Relaxed structures from a DFT study of these cases:
- N on O's site with added F near the interface of amorphous SiO2 on amorphous InGaZnO4 (model 2)
- N on O's site near the interface of amorphous SiO2 on amorphous InGaZnO4 (model 2)

They can include metastable forms and reference structures, such as a clean host or a free molecule. Learned potentials proposed many of the starting structures, and made any amorphous part.

A periodic cell (FGa20In20NO149Si35Zn20, charge +2, net moment 2 μB), relaxed in HSE06:
246
Lattice="11 0 0 0 11 0 0 0 26.7144" pbc="T T T"
In 8.36 5.814 0.052
Zn 8.984 1.189 0.175
O 6.939 1.497 0.156
Zn 10.691 3.55 0.604
O 7.181 4.004 0.559
O 6.654 6.949 0.678
Zn 5.832 0.154 0.836
O 6.779 9.5 0.864
O 9.734 10.567 0.907
Ga 2.526 10.557 1.037
Zn 2.71 7.637 1.153
O 9.771 7.84 1.225
Zn 2.326 2.616 1.719
O 3.979 6.343 1.73
O 4.213 0.036 1.751
O 9.502 2.417 1.759
O 1.502 9.194 1.791
O 0.969 4.109 2.027
O 9.055 5.384 2.045
O 1.612 0.885 2.11
In 8.522 9.245 2.148
Zn 10.757 6.583 2.267
Zn 10.564 0.764 2.364
In 7.908 3.51 2.547
In 5.761 6.722 2.574
O 3.481 3.373 3.008
O 1.509 6.864 2.959
In 2.876 5.315 3.189
O 6.626 2.093 3.357
O 7.493 7.714 3.399
Ga 4.575 10.325 3.436
O 8.997 10.819 3.457
Ga 1.702 8.619 3.606
O 6.787 5.155 3.662
O 3.589 8.807 3.741
In 0.095 3.621 3.826
Ga 8.523 6.059 3.775
O 6.366 10.266 3.785
Zn 4.83 2.455 4.019
Zn 1.928 0.804 4.142
Ga 7.472 0.704 4.223
O 0.202 1.655 4.262
O 9.165 4.098 4.355
O 10.101 6.774 4.359
O 3.854 0.673 4.475
O 4.476 6.32 4.467
O 0.961 10.017 4.611
Zn 10.104 0.121 5.13
O 1.57 4.685 5.08
Zn 6.921 8.748 5.08
Ga 5.783 5.218 5.339
Ga 3.773 7.76 5.499
O 8.578 1.353 5.581
O 4.612 3.726 5.576
O 1.866 7.817 5.564
In 0.316 6.391 5.999
O 5.059 9.068 6.007
Ga 2.825 3.687 6.103
O 8.375 9.601 6.052
O 6.731 6.85 6.151
In 8.942 3.282 6.317
O 6.088 1.093 6.405
O 2.483 1.87 6.39
Ga 1.155 9.524 6.449
In 4.291 0.129 6.5
O 7.031 4.336 6.491
O 0.043 0.016 6.916
O 9.559 5.426 6.999
Zn 7.79 0.459 7.214
O 10.851 3.082 7.207
O 4.031 6.739 7.166
Ga 0.886 1.582 7.343
Ga 7.8 5.926 7.343
O 2.738 9.902 7.304
Zn 6.13 2.795 7.374
O 10.936 8.355 7.418
Zn 5.632 7.825 7.504
Ga 9.148 8.926 7.517
O 2.911 4.142 7.883
O 8.039 2.392 8.115
O 1.097 6.104 8.103
Zn 10.788 4.612 8.39
Ga 2.98 5.921 8.402
O 8.386 7.548 8.501
O 4.419 0.62 8.666
Zn 3.382 2.401 8.669
O 8.484 10.264 8.683
O 1.649 1.61 9.032
O 7.121 5.548 9.056
O 5.542 8.789 9.099
O 5.304 3.102 9.175
Ga 0.683 7.761 9.161
In 3.632 9.656 9.156
O 2.64 7.617 9.623
Ga 8.604 2.739 9.816
Zn 10.036 10.716 9.821
O 0.575 9.503 9.947
O 9.501 4.453 10.003
Ga 5.78 4.703 9.961
Ga 8.705 6.276 9.975
O 10.045 1.633 10.091
In 7.291 9.106 10.125
O 3.976 5.384 10.173
O 10.548 6.821 10.285
In 5.317 1.267 10.455
Ga 0.753 2.13 10.516
O 7.31 2.037 10.984
O 1.336 3.814 11.058
O 3.526 10.493 11.057
Zn 0.145 5.278 11.291
Ga 3.477 7.046 11.279
O 3.636 2.293 11.371
O 8.023 7.381 11.367
O 8.924 9.997 11.364
O 6.22 10.531 11.389
Ga 3.199 4.16 11.503
O 6.611 4.79 11.571
In 1.56 10.033 11.691
O 5.183 7.586 11.849
O 1.014 1.034 11.944
In 7.837 0.56 12.392
O 2.471 5.811 12.352
O 2.693 8.389 12.421
In 4.643 9.487 12.534
In 9.327 8.504 12.746
O 9.487 2.389 12.896
In 6.704 6.406 12.872
F 10.645 6.45 12.914
Zn 6.287 3.474 12.971
O 4.406 4.122 12.987
In 2.56 1.724 13.127
Zn 1.387 7.277 13.421
O 0.281 9.077 13.399
O 6.371 1.648 13.602
N 9.81 3.103 13.827
O 2.195 10.789 13.881
O 8.535 10.43 13.995
O 7.585 4.661 14.071
O 8.154 7.463 14.126
O 5.218 10.387 14.227
In 3.478 5.322 14.293
O 2.217 3.292 14.543
O 5.241 6.584 14.479
Si 0.973 10.046 14.6
Si 5.502 0.854 14.742
O 4.062 1.669 14.929
Si 8.712 3.963 14.961
O 2.154 6.672 15.161
O 10.819 10.994 15.175
Si 9.298 10.483 15.419
Si 8.112 7.844 15.726
Si 3.153 2.764 15.756
O 8.029 2.793 15.809
O 1.453 9.085 15.791
O 9.746 4.787 15.901
Si 5.278 7.445 15.867
O 3.995 8.414 15.898
O 9.268 8.945 15.944
O 6.599 8.339 16.016
O 6.181 0.986 16.201
O 4.073 4.088 16.152
Si 2.484 7.922 16.182
O 8.689 0.389 16.576
Si 7.601 1.544 16.734
O 8.325 6.659 16.781
O 2.397 2.16 17.002
O 5.109 6.336 17.038
Si 9.357 5.538 17.313
Si 4.794 4.827 17.468
O 2.363 7.541 17.717
O 6.121 4.054 17.852
O 0.44 0.869 18.237
O 10.522 6.231 18.181
O 7.578 2.015 18.265
O 8.646 4.47 18.271
Si 1.74 1.841 18.449
O 3.73 4.754 18.647
Si 7.402 3.558 18.716
O 1.276 3.21 19.161
O 9.843 9.786 19.241
O 2.872 1.069 19.318
Si 2.509 7.918 19.286
Si 10.743 0.125 19.509
O 2.981 9.435 19.511
Si 10.81 6.566 19.767
O 1.079 7.546 19.908
O 3.604 6.992 19.992
Si 3.775 5.407 20.144
O 9.809 1.178 20.317
O 7.234 3.663 20.29
Si 2.578 10.794 20.292
O 9.625 7.447 20.44
O 0.069 5.139 20.503
O 0.984 10.748 20.489
Si 1.19 3.965 20.599
Si 9.258 9.02 20.59
O 5.21 5.223 20.782
O 7.669 9.102 20.926
O 2.598 4.682 20.953
Si 6.386 4.378 21.462
O 0.954 2.825 21.717
O 3.286 10.983 21.712
Si 9.346 0.622 21.776
O 9.824 10.024 21.788
O 7.732 0.573 21.889
O 5.59 9.951 22.202
Si 7.183 10.053 22.174
O 5.704 3.196 22.305
O 7.274 5.4 22.292
O 10.009 1.539 22.917
Si 4.341 10.692 22.893
Si 0.434 2.28 23.141
O 8.72 7.411 23.316
O 9.583 5.023 23.396
Si 8.208 5.88 23.512
O 4.878 1.048 23.589
Si 5.23 2.61 23.701
O 7.782 9.743 23.654
O 1.349 1.249 24.014
O 3.699 9.779 24.054
O 3.866 3.343 24.224
O 0.448 3.513 24.165
O 0.915 6.023 24.277
Si 8.81 8.675 24.322
Si 10.747 4.916 24.478
O 6.398 2.9 24.79
O 3.236 7.291 24.78
O 10.257 9.158 24.766
O 7.515 5.658 24.921
Si 3.945 8.688 25.216
Si 2.038 6.381 25.377
O 5.546 8.461 25.372
Si 1.148 1.311 25.632
Si 3.404 3.539 25.748
O 8.114 8.214 25.743
O 10.201 4.932 26.027
O 2.702 4.973 25.953
O 10.735 1.887 26.157
O 1.456 10.848 26.241
O 2.321 2.382 26.276
Si 6.312 2.958 26.405
Si 6.686 8.291 26.478
O 1.311 7.2 26.567
O 4.7 3.201 26.707
O 3.468 9.148 26.687
In 10.987 9.063 26.68

A periodic cell (FGa20In20NO149Si35Zn20, charge +1, net moment 1 μB), relaxed in HSE06:
246
Lattice="11 0 0 0 11 0 0 0 26.7144" pbc="T T T"
In 8.378 5.765 0.103
In 10.992 9.05 0.052
O 3.508 9.075 0.09
Zn 9.017 1.171 0.211
O 6.965 1.468 0.171
Zn 10.725 3.528 0.608
O 7.208 3.966 0.589
O 6.703 6.914 0.745
Zn 5.876 0.143 0.91
O 6.797 9.473 0.913
O 9.749 10.563 0.979
Ga 2.542 10.536 1.077
Zn 2.689 7.584 1.209
O 9.759 7.85 1.312
Zn 2.349 2.577 1.732
O 3.98 6.282 1.742
O 4.235 0.019 1.777
O 9.525 2.421 1.769
O 1.478 9.182 1.805
O 1.006 4.084 2.024
O 1.65 0.859 2.149
O 9.078 5.351 2.095
In 8.501 9.246 2.241
Zn 10.722 6.581 2.349
Zn 10.576 0.751 2.409
In 7.915 3.448 2.599
In 5.751 6.662 2.611
O 3.476 3.336 3.045
O 1.502 6.848 2.95
In 2.851 5.277 3.196
O 6.625 2.036 3.393
Ga 4.578 10.257 3.441
O 7.48 7.649 3.452
O 8.93 10.812 3.526
Ga 1.677 8.597 3.625
O 6.779 5.088 3.673
O 3.567 8.751 3.749
In 0.082 3.608 3.801
Ga 8.515 6.005 3.83
O 6.365 10.197 3.79
Zn 4.827 2.398 4.019
Zn 1.94 0.831 4.241
O 0.162 1.635 4.21
Ga 7.381 0.677 4.413
O 9.175 4.084 4.399
O 10.076 6.745 4.446
O 3.898 0.609 4.496
O 4.452 6.247 4.477
O 0.96 9.996 4.616
Zn 10.104 0.083 5.102
O 1.534 4.678 5.071
Zn 6.916 8.685 5.108
Ga 5.777 5.139 5.35
Ga 3.733 7.692 5.504
O 8.659 1.361 5.628
O 4.615 3.646 5.605
O 1.817 7.76 5.574
Ga 2.791 3.636 6.045
O 5.067 8.967 5.994
In 0.267 6.344 6.114
O 8.343 9.554 6.102
O 6.22 0.955 6.241
O 2.326 1.845 6.158
O 6.686 6.734 6.172
In 9.032 3.268 6.386
O 7.074 4.241 6.463
Ga 1.13 9.475 6.456
In 4.39 10.996 6.468
O 10.995 10.955 6.883
O 9.574 5.348 7.146
Zn 7.923 0.406 7.249
O 3.978 6.695 7.153
O 2.742 9.857 7.242
Ga 0.866 1.514 7.275
Zn 6.197 2.667 7.279
O 10.878 3.05 7.359
Ga 7.77 5.819 7.366
Zn 5.602 7.736 7.52
O 10.929 8.323 7.487
Ga 9.133 8.86 7.555
O 2.826 4.087 7.818
O 8.099 2.287 8.139
O 1.073 6.114 8.251
Ga 2.946 5.87 8.39
O 8.29 7.463 8.432
O 4.461 0.588 8.523
Zn 10.982 4.51 8.64
Zn 3.375 2.416 8.67
O 8.487 10.179 8.748
O 1.679 1.388 8.904
O 5.498 3.029 9.045
O 7.104 5.418 9.103
O 5.478 8.757 9.074
In 3.574 9.686 9.135
Ga 0.67 7.802 9.292
O 2.617 7.742 9.656
Ga 8.649 2.694 9.817
Ga 5.656 4.628 9.916
Ga 8.703 6.242 9.896
Zn 9.98 10.665 9.945
O 3.905 5.452 10.02
O 0.583 9.57 10.046
O 9.449 4.446 10.135
In 7.192 9.039 10.146
O 10.076 1.593 10.168
In 5.178 1.292 10.416
Ga 0.874 2.042 10.373
O 10.348 7.109 10.407
O 3.546 2.551 10.632
O 1.098 3.89 10.687
O 3.571 10.596 11.018
O 7.456 2.191 11.162
Ga 3.546 7.103 11.234
Ga 2.91 4.139 11.323
O 7.862 7.214 11.258
O 6.184 10.624 11.268
O 8.824 9.848 11.44
O 5.911 4.756 11.729
Zn 10.584 4.438 11.836
O 5.222 7.725 11.841
In 1.628 10.142 11.752
O 1.124 1.13 11.9
O 2.656 5.83 12.301
In 9.572 8.071 12.296
In 7.745 0.474 12.366
O 2.738 8.453 12.415
In 4.613 9.594 12.564
Zn 6.761 3.366 12.716
In 6.627 6.404 12.83
F 10.757 6.265 12.876
O 3.182 3.415 13.015
Zn 1.492 7.212 13.329
O 0.253 8.97 13.33
O 6.14 1.722 13.422
N 10.111 3.491 13.524
In 1.857 1.925 13.668
O 7.786 4.697 13.787
O 8.245 7.468 13.912
O 2.033 10.806 13.924
O 10.789 2.497 14.027
O 5.258 10.45 14.238
O 8.359 10.972 14.163
In 3.279 4.995 14.298
O 5.099 6.23 14.385
Si 0.861 9.912 14.577
Si 5.46 0.963 14.692
Si 8.94 4.053 14.735
O 3.995 1.632 15.063
O 2.081 6.516 15.127
O 10.779 10.902 15.194
O 2.06 3.315 15.317
Si 9.208 10.628 15.447
Si 8.069 7.853 15.495
O 8.268 2.856 15.582
Si 5.162 7.29 15.641
O 6.487 8.175 15.618
O 3.908 8.299 15.58
O 1.357 8.928 15.74
O 9.815 4.939 15.789
O 9.048 9.067 15.837
O 6.296 1.201 16.062
Si 3.306 2.68 16.093
Si 2.445 7.805 16.079
O 4.319 3.982 16.241
Si 7.726 1.72 16.608
O 8.32 6.74 16.638
O 8.771 0.511 16.711
O 4.995 6.407 16.976
Si 9.404 5.674 17.192
O 2.879 1.961 17.428
Si 4.857 4.902 17.495
O 2.486 7.566 17.652
O 6.274 4.41 17.963
O 7.612 2.253 18.122
O 10.552 6.398 18.076
O 8.797 4.607 18.228
O 0.626 0.819 18.356
Si 1.905 1.793 18.69
Si 7.532 3.746 18.703
O 3.78 4.763 18.666
O 1.349 3.209 19.212
Si 2.58 7.932 19.224
O 9.847 9.79 19.259
O 3.024 9.453 19.502
Si 10.807 0.078 19.555
Si 10.848 6.619 19.678
O 2.889 1.098 19.767
O 1.138 7.57 19.826
O 3.661 7.012 19.969
Si 3.815 5.427 20.155
O 9.884 1.16 20.346
O 7.374 3.77 20.292
O 0.099 5.182 20.4
O 9.677 7.457 20.432
Si 2.571 10.677 20.466
Si 1.214 4.019 20.609
Si 9.274 9.015 20.606
O 0.973 10.587 20.58
O 5.24 5.218 20.813
O 2.617 4.744 20.976
O 7.689 9.075 20.97
Si 6.461 4.415 21.463
Si 9.377 0.615 21.794
O 0.938 2.914 21.757
O 9.824 10.01 21.822
O 7.761 0.56 21.905
O 3.223 10.696 21.914
Si 7.229 10.037 22.222
O 5.821 3.207 22.309
O 7.295 5.462 22.322
O 5.637 9.917 22.291
O 10.032 1.541 22.934
Si 4.392 10.641 23.003
Si 0.447 2.3 23.165
O 9.601 5.017 23.42
O 8.778 7.419 23.376
O 4.898 1.076 23.535
Si 8.238 5.896 23.552
Si 5.29 2.623 23.688
O 7.831 9.749 23.708
O 1.373 1.259 24.016
O 3.931 3.364 24.22
O 0.453 3.506 24.221
O 0.931 6.018 24.293
O 3.823 9.837 24.268
Si 8.852 8.681 24.385
Si 10.761 4.917 24.508
O 6.445 2.873 24.805
O 3.237 7.308 24.808
O 10.291 9.174 24.841
O 7.546 5.656 24.958
Si 3.991 8.649 25.331
Si 2.05 6.377 25.399
O 5.579 8.358 25.45
Si 1.193 1.294 25.641
Si 3.444 3.535 25.743
O 8.152 8.204 25.797
O 2.735 4.967 25.947
O 10.219 4.929 26.056
O 10.778 1.854 26.184
O 2.362 2.377 26.267
O 1.52 10.837 26.25
Si 6.343 2.929 26.42
Si 6.731 8.252 26.545
O 1.311 7.171 26.594
O 4.734 3.19 26.709

A periodic cell (FGa20In20NO149Si35Zn20, charge +1, net moment 1 μB), relaxed in HSE06:
246
Lattice="11 0 0 0 11 0 0 0 26.7144" pbc="T T T"
O 6.946 1.431 0.139
In 8.355 5.714 0.066
In 10.986 9.046 0.06
O 3.527 9.057 0.132
Zn 9.003 1.157 0.2
O 7.214 3.921 0.543
Zn 10.714 3.515 0.604
O 6.729 6.884 0.747
Zn 5.86 0.108 0.893
O 6.792 9.446 0.908
O 9.736 10.558 0.976
Ga 2.539 10.532 1.09
Zn 2.675 7.574 1.218
O 9.767 7.856 1.329
Zn 2.339 2.578 1.72
O 3.974 6.267 1.722
O 4.225 0.034 1.78
O 9.509 2.406 1.757
O 1.458 9.185 1.805
O 0.99 4.087 2.018
O 1.631 0.863 2.147
O 9.06 5.337 2.07
In 8.498 9.238 2.244
Zn 10.722 6.552 2.321
Zn 10.56 0.749 2.408
In 7.902 3.44 2.581
In 5.742 6.661 2.592
O 1.496 6.843 2.946
O 3.469 3.338 3.029
In 2.849 5.275 3.192
O 6.61 2.038 3.385
Ga 4.559 10.269 3.447
O 7.466 7.649 3.452
O 8.925 10.809 3.526
Ga 1.638 8.602 3.62
O 6.764 5.084 3.65
O 3.533 8.767 3.731
In 0.076 3.615 3.802
Ga 8.501 5.999 3.802
O 6.35 10.199 3.772
Zn 4.813 2.405 4.01
Zn 1.916 0.829 4.23
O 0.154 1.646 4.223
Ga 7.368 0.671 4.39
O 9.159 4.068 4.379
O 4.446 6.263 4.442
O 10.068 6.728 4.417
O 3.863 0.627 4.484
O 0.927 10.008 4.615
Zn 10.093 0.103 5.117
O 1.529 4.664 5.081
Zn 6.885 8.693 5.102
Ga 5.757 5.154 5.327
Ga 3.712 7.72 5.458
O 8.62 1.339 5.627
O 4.592 3.659 5.606
O 1.786 7.782 5.555
O 5.029 9.005 5.975
Ga 2.776 3.627 6.083
In 0.254 6.352 6.087
O 8.301 9.561 6.114
O 6.165 0.967 6.234
O 2.347 1.824 6.232
O 6.656 6.735 6.163
In 9.006 3.242 6.363
O 7.065 4.243 6.418
In 4.316 0.057 6.479
Ga 1.103 9.482 6.456
O 10.985 10.964 6.906
O 9.566 5.322 7.1
O 3.935 6.712 7.073
Zn 7.848 0.385 7.247
Zn 6.136 2.699 7.222
Ga 0.876 1.496 7.342
Ga 7.757 5.807 7.338
O 2.702 9.894 7.256
O 10.842 3.005 7.365
Zn 5.554 7.744 7.483
O 10.892 8.328 7.473
Ga 9.087 8.855 7.565
O 2.773 4.107 7.848
O 8.039 2.272 8.118
O 1.048 6.116 8.224
Ga 2.936 5.912 8.35
O 8.289 7.413 8.394
O 4.426 0.616 8.559
Zn 10.937 4.52 8.552
Zn 3.321 2.496 8.806
O 8.398 10.143 8.771
O 1.644 1.44 9.013
O 5.401 3.091 8.964
O 7.149 5.33 9.082
O 5.446 8.736 9.052
In 3.576 9.703 9.135
Ga 0.642 7.799 9.262
O 2.558 7.794 9.627
Ga 8.584 2.704 9.784
Ga 5.617 4.668 9.884
O 4.038 5.675 9.86
Ga 8.703 6.209 9.852
Zn 9.853 10.637 9.992
O 9.468 4.411 10.093
O 0.448 9.541 10.067
O 9.962 1.562 10.222
In 7.096 9.004 10.211
In 5.284 1.367 10.35
O 10.354 7.051 10.39
Ga 0.742 1.974 10.482
O 3.677 2.627 10.783
O 1.076 3.783 10.856
O 3.513 10.566 11.028
O 7.324 2.203 11.088
Ga 3.636 7.073 11.142
O 7.877 7.178 11.213
O 6.122 10.652 11.257
O 8.727 9.805 11.493
Ga 2.795 3.956 11.607
O 5.854 4.782 11.711
In 1.608 10.042 11.695
Zn 10.51 4.427 11.827
O 5.275 7.819 11.817
O 1.013 1.012 11.99
In 9.612 8.045 12.233
O 2.861 5.722 12.287
In 7.651 0.471 12.379
O 2.757 8.327 12.356
In 4.53 9.639 12.618
Zn 6.732 3.4 12.686
In 6.636 6.452 12.772
F 10.828 6.242 12.852
O 2.875 3.338 13.349
Zn 1.57 7.089 13.287
O 0.312 8.893 13.307
O 6.183 1.784 13.503
N 10.003 3.598 13.533
O 7.725 4.811 13.708
In 1.6 1.7 13.844
O 2.27 10.582 13.843
O 8.838 0.66 13.921
O 8.273 7.553 13.853
O 10.723 2.703 14.132
O 5.536 10.429 14.175
In 3.468 5.012 14.313
O 5.189 6.244 14.379
Si 1.028 9.784 14.511
Si 8.843 4.196 14.709
Si 5.637 0.921 14.774
O 0.069 10.953 15.035
O 2.162 6.444 15.121
Si 9.453 10.988 15.207
O 4.211 1.5 15.288
Si 8.146 8.104 15.383
O 8.917 9.493 15.438
O 8.091 3.066 15.563
O 1.813 2.462 15.698
Si 5.265 7.236 15.687
O 3.985 8.219 15.658
O 6.551 8.162 15.663
O 1.405 8.833 15.74
O 9.675 5.085 15.784
O 6.603 1.023 16.08
Si 2.504 7.721 16.1
Si 3.283 2.409 16.236
O 3.973 3.978 16.204
O 9.181 0.835 16.541
Si 7.919 1.823 16.581
O 8.703 7.243 16.616
O 5.16 6.226 16.944
Si 9.316 5.867 17.171
Si 4.696 4.779 17.478
O 2.53 7.493 17.672
O 3.244 1.96 17.763
O 5.925 3.912 17.96
O 8.26 5.018 18.035
O 7.895 2.359 18.097
O 10.533 6.224 18.167
O 0.797 0.794 18.438
Si 7.396 3.793 18.62
O 3.637 4.908 18.656
Si 2.058 1.778 18.845
Si 2.572 7.932 19.234
O 1.436 3.199 19.283
O 9.89 9.794 19.256
O 2.982 9.472 19.455
Si 10.879 0.065 19.577
Si 10.849 6.571 19.731
O 1.126 7.545 19.805
O 2.908 1.085 20.037
O 3.651 7.079 20.056
O 7.372 3.825 20.22
Si 3.801 5.487 20.172
O 9.945 1.153 20.349
O 9.686 7.451 20.446
O 0.128 5.16 20.491
Si 9.296 9.018 20.598
Si 2.563 10.598 20.556
Si 1.268 4.016 20.67
O 5.267 5.253 20.718
O 0.968 10.512 20.651
O 7.706 9.084 20.949
O 2.657 4.771 21.043
Si 6.473 4.457 21.41
Si 9.402 0.615 21.788
O 0.989 2.902 21.802
O 9.822 10.004 21.83
O 7.784 0.565 21.891
O 3.198 10.43 21.998
Si 7.26 10.039 22.214
O 5.819 3.274 22.276
O 7.318 5.497 22.268
O 5.671 9.906 22.306
O 10.044 1.538 22.937
Si 4.415 10.607 23.019
Si 0.459 2.29 23.188
O 4.845 1.114 23.38
O 9.6 5.004 23.411
O 8.802 7.416 23.372
Si 8.244 5.897 23.523
Si 5.269 2.637 23.628
O 7.854 9.749 23.704
O 1.383 1.245 24.032
O 3.919 3.369 24.195
O 0.452 3.498 24.241
O 0.922 6.019 24.287
Si 8.868 8.677 24.383
O 3.938 9.915 24.384
Si 10.759 4.912 24.503
O 6.422 2.822 24.761
O 3.201 7.362 24.79
O 10.304 9.173 24.846
O 7.527 5.644 24.916
Si 2.044 6.393 25.387
Si 4.007 8.65 25.367
O 5.578 8.277 25.468
Si 1.2 1.288 25.654
Si 3.442 3.545 25.722
O 8.163 8.188 25.789
O 2.751 4.987 25.919
O 10.212 4.923 26.05
O 10.779 1.839 26.19
O 2.357 2.394 26.265
O 1.537 10.832 26.258
Si 6.333 2.891 26.378
Si 6.746 8.221 26.545
O 1.303 7.165 26.595
O 4.734 3.187 26.679

A periodic cell (FGa20In20NO149Si35Zn20), relaxed in HSE06:
246
Lattice="11 0 0 0 11 0 0 0 26.7144" pbc="T T T"
In 10.992 9.07 0.048
O 6.945 1.456 0.134
In 8.389 5.726 0.059
Zn 9.011 1.178 0.181
O 3.55 9.071 0.156
Zn 10.728 3.526 0.594
O 7.219 3.954 0.555
O 6.78 6.904 0.749
Zn 5.864 0.136 0.911
O 6.799 9.472 0.888
O 9.737 10.577 0.953
Ga 2.541 10.558 1.083
Zn 2.678 7.592 1.221
O 9.773 7.872 1.308
O 9.506 2.422 1.728
Zn 2.351 2.586 1.705
O 3.983 6.27 1.669
O 4.219 0.078 1.78
O 1.439 9.215 1.782
O 0.999 4.097 2.01
O 1.62 0.885 2.133
O 9.087 5.348 2.051
In 8.505 9.252 2.232
Zn 10.732 6.569 2.305
Zn 10.553 0.768 2.399
In 7.905 3.453 2.581
In 5.743 6.673 2.559
O 1.513 6.863 2.912
O 3.514 3.361 2.962
In 2.861 5.28 3.156
O 6.596 2.049 3.358
O 7.472 7.674 3.425
Ga 4.541 10.311 3.459
O 8.926 10.839 3.497
O 6.766 5.104 3.617
Ga 1.621 8.629 3.6
O 3.519 8.798 3.667
O 6.338 10.227 3.743
In 0.074 3.644 3.797
Ga 8.498 6.02 3.772
Zn 4.804 2.425 4.014
Zn 1.89 0.858 4.236
O 0.137 1.672 4.208
Ga 7.363 0.685 4.355
O 9.149 4.075 4.354
O 4.446 6.294 4.367
O 10.082 6.736 4.366
O 3.828 0.662 4.489
O 0.9 10.047 4.585
Zn 10.068 0.143 5.124
O 1.544 4.666 5.059
Zn 6.854 8.714 5.085
Ga 5.724 5.181 5.295
Ga 3.706 7.754 5.39
O 1.782 7.829 5.496
O 8.578 1.357 5.608
O 4.552 3.693 5.577
O 4.987 9.055 5.927
In 0.274 6.351 6.033
Ga 2.758 3.634 6.125
O 6.627 6.779 6.088
O 8.29 9.599 6.059
O 6.102 1.011 6.245
O 2.317 1.836 6.289
In 8.983 3.252 6.36
O 7.035 4.259 6.359
Ga 1.087 9.533 6.421
In 4.255 0.127 6.52
O 10.974 0.009 6.905
O 3.933 6.69 6.947
O 9.554 5.327 7.004
Zn 7.773 0.406 7.233
Ga 7.758 5.85 7.228
Zn 6.101 2.747 7.25
O 2.66 9.94 7.267
Ga 0.844 1.535 7.431
O 10.819 3.047 7.373
Zn 5.496 7.755 7.45
O 10.871 8.362 7.391
Ga 9.05 8.881 7.522
O 2.811 4.127 7.883
O 7.978 2.275 8.089
O 1.069 6.112 8.075
Ga 2.971 5.952 8.294
O 8.323 7.396 8.291
O 4.336 0.7 8.614
Zn 10.817 4.597 8.568
O 8.315 10.138 8.727
O 7.072 5.373 8.921
O 5.387 8.847 8.949
Zn 3.231 2.559 8.955
O 5.37 3.106 9.009
O 1.553 1.509 9.134
Ga 0.661 7.809 9.097
In 3.527 9.79 9.168
O 2.527 7.813 9.486
O 4.254 5.896 9.672
Ga 8.504 2.665 9.781
Ga 8.54 6.169 9.788
Ga 5.634 4.699 9.863
O 9.308 4.37 10.026
Zn 9.739 10.619 9.987
O 10.414 6.729 10.065
O 0.253 9.399 10.071
O 9.881 1.514 10.16
In 6.957 9.107 10.203
In 5.23 1.462 10.428
Ga 0.59 1.985 10.621
O 3.643 2.754 10.918
Ga 3.633 7.091 11.028
O 7.296 2.138 11.115
O 0.836 3.733 11.11
O 7.809 7.293 11.059
O 3.332 10.603 11.062
O 5.971 10.703 11.268
N 10.587 6.613 11.52
O 8.578 9.873 11.488
O 6.223 4.799 11.609
O 5.192 7.954 11.741
In 1.431 9.986 11.678
Ga 2.598 3.904 11.867
Zn 10.246 4.675 11.928
O 2.83 5.701 11.961
O 0.789 0.911 12.09
O 2.637 8.294 12.229
In 9.453 8.191 12.339
Zn 1.322 6.849 12.443
In 7.502 0.425 12.503
In 6.519 6.586 12.61
Zn 7.031 3.458 12.715
In 4.314 9.667 12.685
O 0.202 8.998 13.262
O 8.789 4.242 13.357
O 6.248 1.911 13.584
O 2.385 3.318 13.564
F 0.426 5.73 13.798
O 8.131 7.527 13.799
O 2.265 10.49 13.92
O 8.879 0.389 13.963
In 1.343 1.527 13.993
O 5.613 10.503 14.039
O 5.734 5.967 14.346
O 10.783 2.955 14.377
Si 1.05 9.586 14.53
Si 5.63 0.961 14.756
Si 9.43 3.707 14.774
In 1.396 4.38 15.095
O 4.135 1.358 15.236
O 0.106 10.745 15.21
O 3.909 7.7 15.253
Si 9.458 10.747 15.288
Si 8.027 7.941 15.377
Si 5.336 6.96 15.526
O 8.266 2.932 15.579
O 1.429 8.43 15.551
O 8.945 9.244 15.558
O 6.46 8.129 15.714
O 1.831 2.437 15.901
O 10.044 4.783 15.915
O 6.556 1.034 16.091
O 2.106 5.922 16.143
Si 2.568 7.438 16.16
Si 3.389 2.308 16.3
O 4.1 3.762 16.294
O 8.584 6.832 16.389
O 9.124 0.631 16.588
Si 7.934 1.711 16.602
O 5.217 6.119 16.897
Si 9.412 5.691 17.137
Si 4.752 4.691 17.447
O 2.922 7.949 17.645
O 3.329 1.711 17.789
O 7.891 2.229 18.123
O 6.007 3.914 18.05
O 8.467 4.801 18.069
O 10.519 6.336 18.113
O 0.861 0.751 18.475
O 3.698 4.896 18.639
Si 7.468 3.69 18.656
Si 2.134 1.724 18.87
O 1.527 3.181 19.225
Si 2.747 8.037 19.232
O 9.934 9.792 19.287
Si 10.933 0.048 19.612
O 1.24 7.604 19.611
Si 10.959 6.638 19.652
O 3.147 9.527 19.685
Si 3.88 5.48 20.135
O 3.715 7.072 20.072
O 2.909 1.137 20.163
O 7.466 3.763 20.262
O 9.992 1.154 20.351
O 0.264 5.21 20.374
O 9.834 7.478 20.484
Si 1.357 4.028 20.604
Si 9.357 9.017 20.633
O 5.352 5.246 20.679
O 1.003 10.5 20.709
Si 2.599 10.648 20.698
O 2.752 4.741 21.023
O 7.758 9.065 20.966
Si 6.539 4.455 21.394
Si 9.427 0.636 21.786
O 0.991 2.948 21.752
O 7.808 0.573 21.866
O 9.848 10.026 21.861
Si 7.277 10.05 22.196
O 3.177 10.543 22.171
O 5.864 3.3 22.285
O 7.363 5.517 22.252
O 5.68 9.947 22.278
O 10.059 1.585 22.922
Si 0.484 2.333 23.148
Si 4.479 10.658 23.083
O 4.958 1.145 23.445
O 9.635 5.034 23.392
O 8.832 7.448 23.36
Si 8.28 5.926 23.507
Si 5.325 2.687 23.645
O 7.849 9.77 23.697
O 1.398 1.282 23.999
O 3.954 3.398 24.185
O 0.498 3.537 24.208
O 0.941 6.062 24.268
Si 8.883 8.71 24.37
Si 10.792 4.941 24.485
O 4.058 9.969 24.465
O 6.47 2.906 24.777
O 3.2 7.422 24.773
O 10.317 9.217 24.831
O 7.571 5.677 24.904
Si 2.06 6.434 25.371
Si 4.04 8.667 25.396
O 5.589 8.223 25.484
Si 1.216 1.319 25.623
Si 3.458 3.579 25.706
O 8.183 8.223 25.776
O 2.773 5.026 25.888
O 10.245 4.938 26.031
O 10.791 1.862 26.159
O 2.365 2.433 26.239
O 1.569 10.867 26.231
Si 6.344 2.926 26.39
Si 6.773 8.234 26.542
O 1.312 7.194 26.58
O 4.742 3.215 26.67
